Relaxed point defects in OsIr3Al4 (I4/mmm)

Each is one defect in a periodic cell, named by the atoms that it adds and removes. Nearby atoms may have rearranged, and its site needn't be the most stable one. Unless it was free, the lattice is the bulk crystal's, which may come from another functional.

One interstitial H atom (Al8HIr6Os2), relaxed in r2SCAN with the lattice free:
17
Lattice="4.2463 4.2463 -0.003 4.2604 -4.2604 0 -6.3886 6.3928 -6.0132" pbc="T T T"
Os -2.132 6.362 -5.999
Ir -0.008 8.487 -6.004
Os -2.166 10.588 -6.012
H -1.057 3.177 -5.393
Al 0.064 2.033 -4.462
Al 2.141 4.212 -4.514
Al -2.201 4.298 -4.462
Al -0.022 6.375 -4.514
Ir 2.136 2.109 -2.971
Ir -0.001 4.233 -3.015
Ir 4.241 4.214 -2.965
Ir 2.117 6.351 -3.017
Al 2.15 -0.046 -1.482
Al -0.019 2.124 -1.482
Al 4.281 2.07 -1.481
Al 2.097 4.254 -1.481
Ir 2.176 2.149 -0.01
